Relaxed structures: Fd-3m SrPd2(100) on P63mc InN(10-10)

2 cells of SrPd2(100) on 3 of InN(10-10), with [011] along [0001]; the film is strained by +3.3% and −4.1% in the plane and +0.8% along its normal. The learned potential PET-MAD placed the film on the substrate, for up to three pairs of terminations. DFT then relaxed up to 6 Å on each side of the interface, with the rest of the substrate held and the rest of the film rigid, and the same atoms of each slab alone.

The interface (48 In, 48 N, 24 Pd and 12 Sr atoms), relaxed in r2SCAN+rVV10:
132
Lattice="0 5.723 0 -10.6212 0 0 0 0 48" pbc="T T F"
N -8.852 3.538 6.591
N -5.312 3.538 6.591
N -1.771 3.538 6.591
In -8.853 5.551 6.88
In -5.313 5.551 6.88
In -1.772 5.551 6.88
In -7.081 2.881 7.522
In -3.54 2.881 7.522
In 0 2.881 7.522
N -7.083 0.724 7.606
N -3.542 0.724 7.606
N -0.002 0.724 7.606
N -7.081 3.559 9.64
N -3.541 3.559 9.64
N -0.001 3.559 9.64
In -7.082 5.714 9.707
In -3.542 5.714 9.707
In -0.001 5.714 9.707
N -8.852 0.715 10.667
N -5.312 0.715 10.667
N -1.772 0.715 10.667
In -8.851 2.888 10.657
In -5.311 2.888 10.657
In -1.771 2.888 10.657
In -8.851 0.011 12.712
In -5.311 0.011 12.712
In -1.77 0.011 12.712
N -8.851 3.566 12.712
N -5.311 3.566 12.712
N -1.77 3.566 12.712
N -7.081 0.705 13.734
N -3.54 0.705 13.734
N 0 0.705 13.734
In -7.081 2.872 13.734
In -3.54 2.872 13.734
In 0 2.872 13.734
In -7.081 0.011 15.778
In -3.54 0.011 15.778
In 0 0.011 15.778
N -7.081 3.566 15.778
N -3.54 3.566 15.778
N 0 3.566 15.778
N -8.851 0.705 16.8
N -5.311 0.705 16.8
N -1.77 0.705 16.8
In -8.851 2.872 16.8
In -5.311 2.872 16.8
In -1.77 2.872 16.8
In -8.851 0.011 18.845
In -5.311 0.011 18.845
In -1.77 0.011 18.845
N -8.851 3.566 18.845
N -5.311 3.566 18.845
N -1.77 3.566 18.845
N -7.081 0.705 19.867
N -3.54 0.705 19.867
N 0 0.705 19.867
In -7.081 2.872 19.867
In -3.54 2.872 19.867
In 0 2.872 19.867
In -7.081 0.011 21.911
In -3.54 0.011 21.911
In 0 0.011 21.911
N -7.081 3.566 21.911
N -3.54 3.566 21.911
N 0 3.566 21.911
N -8.851 0.705 22.933
N -5.311 0.705 22.933
N -1.77 0.705 22.933
In -8.851 2.872 22.933
In -5.311 2.872 22.933
In -1.77 2.872 22.933
In -8.85 5.716 24.941
N -8.85 3.553 25.002
N -5.326 3.55 24.989
N -1.753 3.551 24.989
In -5.298 5.716 24.957
In -1.782 5.716 24.957
N -10.619 0.709 25.938
N -7.081 0.708 25.94
N -3.54 0.689 25.98
In -3.54 2.854 25.993
In -10.614 2.873 26.057
In -7.086 2.872 26.057
In -10.588 5.709 27.919
In -7.11 5.707 27.921
N -3.539 3.536 28.028
In -3.539 5.706 28.016
N -10.605 3.532 28.145
N -7.094 3.53 28.145
N -5.3 0.63 29.115
N -1.778 0.63 29.113
In -5.27 2.843 29.143
In -1.807 2.842 29.143
N -8.85 0.595 29.161
In -8.85 2.845 29.363
Sr -6.881 0.178 30.859
Sr -0.201 0.163 30.856
Sr -3.541 0.414 31.398
Pd -4.889 3.242 31.761
Pd -2.201 3.241 31.76
Pd -10.153 3.099 31.881
Pd -7.558 3.11 31.882
Sr -8.856 0.352 33.251
Pd -6.135 1.711 33.736
Pd -0.958 1.707 33.734
Pd -6.176 4.605 33.767
Pd -0.912 4.601 33.766
Sr -3.545 3.183 34.602
Sr -8.856 3.194 34.842
Pd -4.854 0.312 35.708
Pd -2.237 0.309 35.707
Pd -10.218 0.321 35.787
Pd -7.494 0.321 35.787
Sr -6.2 3.172 36.782
Sr -0.889 3.172 36.782
Pd -8.856 1.72 37.709
Pd -3.546 1.72 37.709
Pd -8.855 4.624 37.707
Pd -3.544 4.624 37.707
Sr -6.203 0.312 38.731
Sr -0.892 0.312 38.731
Pd -10.169 3.175 39.587
Pd -7.537 3.175 39.585
Pd -4.858 3.175 39.587
Pd -2.227 3.175 39.585
Sr -8.86 0.32 41.163
Sr -3.549 0.32 41.163
Pd -6.202 1.735 41.431
Pd -0.892 1.735 41.431
Pd -6.202 4.618 41.434
Pd -0.891 4.618 41.434

The strained slab of Fd-3m SrPd2(100) alone (24 Pd and 12 Sr atoms), relaxed in r2SCAN+rVV10:
36
Lattice="0 5.723 0 -10.6212 0 0 0 0 24" pbc="T T F"
Sr -0.891 0.084 6.634
Sr -6.199 0.576 6.626
Pd -10.164 3.113 7.774
Pd -2.238 3.112 7.775
Pd -7.549 3.23 7.776
Pd -4.854 3.232 7.776
Sr -8.854 0.307 8.869
Sr -3.548 0.308 8.871
Pd -0.89 1.692 9.672
Pd -6.201 1.76 9.669
Pd -6.202 4.65 9.674
Pd -0.89 4.584 9.666
Sr -8.857 3.17 10.698
Sr -3.545 3.17 10.699
Pd -10.187 0.297 11.668
Pd -7.526 0.322 11.669
Pd -4.876 0.322 11.669
Pd -2.216 0.297 11.668
Sr -6.201 3.171 12.711
Sr -0.89 3.171 12.711
Pd -8.857 1.718 13.639
Pd -3.547 1.718 13.639
Pd -8.856 4.623 13.637
Pd -3.546 4.623 13.637
Sr -6.204 0.31 14.661
Sr -0.893 0.31 14.661
Pd -10.17 3.174 15.517
Pd -7.538 3.174 15.515
Pd -4.859 3.174 15.517
Pd -2.228 3.174 15.515
Sr -8.861 0.319 17.093
Sr -3.55 0.319 17.093
Pd -6.203 1.734 17.361
Pd -0.893 1.734 17.361
Pd -6.203 4.617 17.363
Pd -0.892 4.617 17.363

The interface (48 In, 48 N, 24 Pd and 12 Sr atoms), relaxed in r2SCAN+rVV10:
132
Lattice="0 5.723 0 -10.6212 0 0 0 0 50.4" pbc="T T F"
N -8.852 3.538 7.679
N -5.312 3.538 7.679
N -1.771 3.538 7.679
In -8.853 5.551 7.967
In -5.313 5.551 7.967
In -1.772 5.551 7.967
In -7.081 2.881 8.609
In -3.54 2.881 8.609
In 0 2.881 8.609
N -7.083 0.724 8.693
N -3.542 0.724 8.693
N -0.002 0.724 8.693
N -7.081 3.559 10.727
N -3.541 3.559 10.727
N -0.001 3.559 10.727
In -7.082 5.714 10.795
In -3.542 5.714 10.795
In -0.001 5.714 10.795
In -8.851 2.888 11.744
In -5.311 2.888 11.744
In -1.771 2.888 11.744
N -8.852 0.715 11.755
N -5.312 0.715 11.755
N -1.772 0.715 11.755
In -8.851 0.011 13.8
In -5.311 0.011 13.8
In -1.77 0.011 13.8
N -8.851 3.566 13.8
N -5.311 3.566 13.8
N -1.77 3.566 13.8
N -7.081 0.705 14.822
N -3.54 0.705 14.822
N 0 0.705 14.822
In -7.081 2.872 14.822
In -3.54 2.872 14.822
In 0 2.872 14.822
In -7.081 0.011 16.866
In -3.54 0.011 16.866
In 0 0.011 16.866
N -7.081 3.566 16.866
N -3.54 3.566 16.866
N 0 3.566 16.866
N -8.851 0.705 17.888
N -5.311 0.705 17.888
N -1.77 0.705 17.888
In -8.851 2.872 17.888
In -5.311 2.872 17.888
In -1.77 2.872 17.888
In -8.851 0.011 19.932
In -5.311 0.011 19.932
In -1.77 0.011 19.932
N -8.851 3.566 19.932
N -5.311 3.566 19.932
N -1.77 3.566 19.932
N -7.081 0.705 20.954
N -3.54 0.705 20.954
N 0 0.705 20.954
In -7.081 2.872 20.954
In -3.54 2.872 20.954
In 0 2.872 20.954
In -7.081 0.011 22.998
In -3.54 0.011 22.998
In 0 0.011 22.998
N -7.081 3.566 22.998
N -3.54 3.566 22.998
N 0 3.566 22.998
N -8.851 0.705 24.02
N -5.311 0.705 24.02
N -1.77 0.705 24.02
In -8.851 2.872 24.02
In -5.311 2.872 24.02
In -1.77 2.872 24.02
In -8.855 5.721 26.044
In -1.764 5.721 26.044
In -5.31 0.021 26.062
N -8.869 3.557 26.079
N -5.309 3.577 26.062
N -1.749 3.557 26.078
N -7.101 0.723 27.034
N -3.519 0.723 27.034
N 0.001 0.697 27.07
In -10.62 2.862 27.147
In -7.079 2.885 27.089
In -3.539 2.885 27.088
In -7.091 0.085 29.082
In -3.527 0.085 29.082
N -7.089 3.618 29.126
N -3.527 3.619 29.124
In -10.619 5.684 29.063
N -10.619 3.522 29.236
N -5.309 0.87 29.94
N -8.899 0.721 30.205
N -1.718 0.721 30.205
In -5.308 2.991 30.203
In -8.79 2.883 30.305
In -1.827 2.883 30.304
Pd -8.041 5.059 31.638
Pd -2.577 5.058 31.637
Sr -10.62 0.637 32.145
Sr -5.309 0.348 32.242
Pd -6.634 3.276 33.081
Pd -3.987 3.274 33.076
Pd -9.292 3.309 33.231
Pd -1.328 3.308 33.232
Sr -7.987 0.538 34.306
Sr -2.631 0.534 34.306
Pd -5.308 1.893 35.148
Pd -5.309 4.709 35.146
Pd -10.62 1.909 35.207
Pd -10.62 4.745 35.185
Sr -2.667 3.349 36.144
Sr -7.952 3.353 36.143
Pd -9.292 0.461 37.143
Pd -6.636 0.461 37.143
Pd -3.981 0.461 37.143
Pd -1.326 0.461 37.143
Sr -10.62 3.34 38.167
Sr -5.309 3.34 38.167
Pd -7.963 1.862 39.122
Pd -2.652 1.862 39.122
Pd -7.962 4.759 39.098
Pd -2.651 4.759 39.098
Sr -10.62 0.498 40.071
Sr -5.309 0.498 40.071
Pd -9.294 3.303 40.995
Pd -6.633 3.3 40.999
Pd -3.983 3.303 40.995
Pd -1.323 3.3 40.999
Sr -7.965 0.549 42.41
Sr -2.654 0.549 42.41
Pd -10.617 4.81 42.724
Pd -5.307 4.81 42.724

The strained slab of Fd-3m SrPd2(100) alone (24 Pd and 12 Sr atoms), relaxed in r2SCAN+rVV10:
36
Lattice="0 5.723 0 -10.6212 0 0 0 0 25.6" pbc="T T F"
Pd -7.955 4.845 7.2
Pd -2.663 4.843 7.2
Sr -5.309 0.649 7.532
Sr 0.001 0.598 7.545
Pd -9.296 3.333 8.924
Pd -6.632 3.332 8.93
Pd -3.987 3.332 8.93
Pd -1.322 3.332 8.924
Sr -7.962 0.509 9.868
Sr -2.656 0.508 9.869
Pd -10.62 1.878 10.81
Pd -5.309 1.877 10.815
Pd -10.62 4.778 10.835
Pd -5.309 4.777 10.841
Sr -7.965 3.346 11.779
Sr -2.652 3.345 11.779
Pd -9.292 0.484 12.796
Pd -6.636 0.484 12.796
Pd -3.981 0.484 12.796
Pd -1.325 0.484 12.796
Sr -10.62 3.363 13.82
Sr -5.309 3.363 13.82
Pd -7.963 1.885 14.775
Pd -2.652 1.885 14.775
Pd -7.961 4.782 14.751
Pd -2.651 4.782 14.751
Sr -10.619 0.521 15.723
Sr -5.309 0.521 15.723
Pd -9.293 3.326 16.648
Pd -3.983 3.326 16.648
Pd -6.633 3.323 16.652
Pd -1.323 3.323 16.652
Sr -7.965 0.573 18.063
Sr -2.654 0.573 18.063
Pd -10.617 4.833 18.377
Pd -5.307 4.833 18.377

The interface (48 In, 48 N, 24 Pd and 12 Sr atoms), relaxed in r2SCAN+rVV10:
132
Lattice="0 5.723 0 -10.6212 0 0 0 0 50.4" pbc="T T F"
N -8.852 3.538 7.678
N -5.312 3.538 7.678
N -1.771 3.538 7.678
In -8.853 5.551 7.967
In -5.313 5.551 7.967
In -1.772 5.551 7.967
In -7.081 2.881 8.609
In -3.54 2.881 8.609
In 0 2.881 8.609
N -7.083 0.724 8.693
N -3.542 0.724 8.693
N -0.002 0.724 8.693
N -7.081 3.559 10.726
N -3.541 3.559 10.726
N -0.001 3.559 10.726
In -7.082 5.714 10.794
In -3.542 5.714 10.794
In -0.001 5.714 10.794
In -8.851 2.888 11.743
In -5.311 2.888 11.743
In -1.771 2.888 11.743
N -8.852 0.715 11.754
N -5.312 0.715 11.754
N -1.772 0.715 11.754
In -8.851 0.011 13.799
In -5.311 0.011 13.799
In -1.77 0.011 13.799
N -8.851 3.566 13.799
N -5.311 3.566 13.799
N -1.77 3.566 13.799
N -7.081 0.705 14.821
N -3.54 0.705 14.821
N 0 0.705 14.821
In -7.081 2.872 14.821
In -3.54 2.872 14.821
In 0 2.872 14.821
In -7.081 0.011 16.865
In -3.54 0.011 16.865
In 0 0.011 16.865
N -7.081 3.566 16.865
N -3.54 3.566 16.865
N 0 3.566 16.865
N -8.851 0.705 17.887
N -5.311 0.705 17.887
N -1.77 0.705 17.887
In -8.851 2.872 17.887
In -5.311 2.872 17.887
In -1.77 2.872 17.887
In -8.851 0.011 19.931
In -5.311 0.011 19.931
In -1.77 0.011 19.931
N -8.851 3.566 19.931
N -5.311 3.566 19.931
N -1.77 3.566 19.931
N -7.081 0.705 20.953
N -3.54 0.705 20.953
N 0 0.705 20.953
In -7.081 2.872 20.953
In -3.54 2.872 20.953
In 0 2.872 20.953
In -7.081 0.011 22.997
In -3.54 0.011 22.997
In 0 0.011 22.997
N -7.081 3.566 22.997
N -3.54 3.566 22.997
N 0 3.566 22.997
N -8.851 0.705 24.019
N -5.311 0.705 24.019
N -1.77 0.705 24.019
In -8.851 2.872 24.019
In -5.311 2.872 24.019
In -1.77 2.872 24.019
N -8.846 3.591 26.041
N -5.316 3.591 26.04
N -1.77 3.589 26.045
In -8.845 0.032 26.085
In -5.318 0.032 26.085
In -1.77 0.031 26.072
In -10.615 2.888 27.03
In -7.08 2.885 27.041
In -3.547 2.888 27.03
N -7.081 0.722 27.141
N -3.54 0.727 27.102
N -0.001 0.727 27.105
N -10.595 3.636 29.047
N -7.08 3.625 29.05
N -3.568 3.635 29.047
In -7.082 0.092 29.24
In -3.507 0.081 29.18
In -0.037 0.083 29.185
In -1.77 2.936 30.007
In -8.819 2.958 30.115
In -5.343 2.959 30.121
N -8.892 0.749 30.298
N -5.271 0.748 30.296
N -1.774 0.819 30.292
Pd -8.395 4.837 31.898
Pd -5.773 4.846 31.896
Pd -3.138 4.118 32.038
Pd -0.412 4.128 32.039
Sr -10.314 1.287 32.403
Sr -3.82 1.274 32.383
Pd -7.085 2.955 33.591
Pd -7.085 0.147 33.98
Pd -1.771 2.814 34.02
Pd -1.77 5.561 34.041
Sr -9.661 4.237 34.719
Sr -4.507 4.232 34.712
Pd -8.421 1.571 35.786
Pd -5.749 1.569 35.788
Pd -3.119 1.403 35.854
Pd -0.429 1.404 35.857
Sr -1.774 4.303 36.81
Sr -7.082 4.37 36.785
Pd -9.739 0.05 37.791
Pd -4.428 0.05 37.791
Pd -9.739 2.912 37.789
Pd -4.429 2.912 37.789
Sr -7.087 1.482 38.698
Sr -1.776 1.482 38.698
Pd -8.416 4.341 39.775
Pd -5.751 4.344 39.776
Pd -3.106 4.341 39.775
Pd -0.44 4.344 39.776
Sr -9.743 1.477 40.686
Sr -4.432 1.477 40.686
Pd -7.084 0.108 41.668
Pd -1.774 0.108 41.668
Pd -7.083 2.856 41.666
Pd -1.772 2.856 41.666
Sr -9.736 4.34 42.756
Sr -4.425 4.34 42.756

The strained slab of Fd-3m SrPd2(100) alone (24 Pd and 12 Sr atoms), relaxed in r2SCAN+rVV10:
36
Lattice="0 5.723 0 -10.6212 0 0 0 0 24" pbc="T T F"
Pd -8.41 4.365 6.665
Pd -5.761 4.366 6.664
Pd -3.099 4.365 6.664
Pd -0.45 4.366 6.664
Sr -9.739 1.505 7.02
Sr -4.429 1.505 7.019
Pd -7.085 0.115 8.5
Pd -1.775 0.115 8.5
Pd -7.085 2.894 8.501
Pd -1.774 2.894 8.5
Sr -9.742 4.367 9.345
Sr -4.431 4.366 9.345
Pd -8.431 1.504 10.404
Pd -5.741 1.504 10.405
Pd -3.12 1.504 10.404
Pd -0.43 1.504 10.405
Sr -7.086 4.366 11.365
Sr -1.775 4.366 11.365
Pd -9.74 0.073 12.372
Pd -4.43 0.073 12.372
Pd -9.741 2.935 12.37
Pd -4.431 2.935 12.37
Sr -7.089 1.505 13.279
Sr -1.778 1.505 13.279
Pd -8.418 4.364 14.356
Pd -5.753 4.367 14.357
Pd -3.108 4.364 14.356
Pd -0.442 4.367 14.357
Sr -9.745 1.5 15.266
Sr -4.434 1.5 15.266
Pd -7.086 0.131 16.249
Pd -1.775 0.131 16.249
Pd -7.084 2.879 16.247
Pd -1.774 2.879 16.247
Sr -9.737 4.363 17.337
Sr -4.427 4.363 17.337
